Relaxed surfaces of Ga2Sn2S5 (Pna21)

Miller indices refer to the conventional cell with roughly a = 12.4 Å, b = 6.2 Å, c = 10.9 Å. A slab's termination, or an adsorbate's site, needn't be the most stable one. Unless it was free, the lattice is the bulk crystal's, which may come from another functional.

A (100) slab (8 Ga, 20 S and 8 Sn atoms), relaxed in r2SCAN:
36
Lattice="6.328 0 0 0 10.9732 0 0 0 27.3745" pbc="T T F"
S 1.025 0.822 7.437
Sn 3.582 0.242 7.495
S 4.227 2.716 8.139
Sn 0.487 3.132 8.633
S 6.22 8.867 9.387
Ga 0.895 10.83 9.537
S 3.149 10.82 10.109
Ga 4.064 1.949 10.301
S 3.078 7.162 10.312
S 6.3 1.603 10.809
Ga 0.88 7.464 10.818
S 6.232 5.359 11.037
Ga 3.986 5.487 11.494
S 2.963 3.443 11.562
S 0.878 8.214 13.016
Sn 3.481 8.593 12.953
Sn 6.053 0.242 13.596
S 2.314 0.625 13.648
S 4.014 6.112 13.727
Sn 0.275 5.728 13.779
S 5.45 2.727 14.358
Sn 2.847 3.106 14.422
S 3.365 8.929 15.813
Ga 2.342 0 15.88
S 0.096 10.845 16.337
Ga 5.448 1.977 16.556
S 0.028 7.089 16.566
S 3.25 1.676 17.062
Ga 2.264 7.436 17.074
S 3.179 5.333 17.265
Ga 5.433 5.344 17.838
S 0.108 3.381 17.987
Sn 5.841 8.619 18.742
S 2.101 8.203 19.236
Sn 2.746 5.728 19.879
S 5.303 6.308 19.938

A (010) slab (16 Ga, 40 S and 16 Sn atoms), relaxed in r2SCAN:
72
Lattice="10.9732 0 0 0 12.5543 0 0 0 25.729" pbc="T T F"
S 3.217 10.699 7.269
S 2.919 6.827 7.457
Ga 2.14 8.845 7.689
S 6.085 0.121 7.792
Sn 0.556 5.801 7.757
Ga 5.343 10.615 7.772
S 1.604 3.354 7.947
Sn 8.728 12.129 7.92
S 8.982 2.218 7.982
S 5.418 3.939 7.957
S 10.911 8.979 8.049
S 6.857 9.016 8.141
Sn 3.694 2.353 9.041
Ga 7.373 3.442 9.033
Ga 0.047 2.154 9.124
S 8.207 5.571 9.082
Sn 5.69 6.404 9.074
S 0.616 12.539 9.052
Ga 10.931 8.389 10.226
Ga 7.359 9.619 10.322
S 0.597 6.191 10.396
S 8.198 11.739 10.483
Sn 5.75 0.177 10.783
Sn 3.097 6.729 11.025
S 7.001 2.587 11.15
S 1.576 9.686 11.24
S 10.695 2.741 11.302
S 3.396 3.996 11.254
S 5.293 9.591 11.278
S 8.946 8.366 11.362
Sn 0.22 12.176 11.511
Sn 8.766 5.688 11.63
S 6.12 6.086 12.103
S 2.628 0.636 12.182
Ga 1.723 2.73 12.309
Ga 5.52 3.914 12.287
Ga 1.723 9.007 13.42
Ga 5.52 10.192 13.442
S 2.628 6.913 13.547
S 6.12 12.363 13.626
Sn 8.766 11.965 14.099
Sn 0.22 5.899 14.218
S 8.946 2.088 14.368
S 10.695 9.018 14.427
S 5.293 3.313 14.451
S 1.576 3.409 14.489
S 3.396 10.273 14.475
S 7.001 8.864 14.579
Sn 3.097 0.452 14.704
Sn 5.75 6.454 14.946
S 8.198 5.462 15.246
S 0.597 12.468 15.333
Ga 7.359 3.341 15.407
Ga 10.931 2.112 15.503
Ga 0.047 8.431 16.605
S 8.207 11.848 16.647
Sn 5.69 0.127 16.655
S 0.616 6.262 16.677
Sn 3.694 8.63 16.688
Ga 7.373 9.72 16.696
S 6.857 2.739 17.588
S 10.911 2.702 17.68
S 8.982 8.495 17.747
Sn 8.728 5.851 17.809
S 1.604 9.631 17.782
S 5.418 10.216 17.772
S 6.085 6.398 17.937
Ga 2.14 2.567 18.04
Ga 5.343 4.338 17.957
Sn 0.556 12.078 17.972
S 2.919 0.55 18.272
S 3.217 4.422 18.46
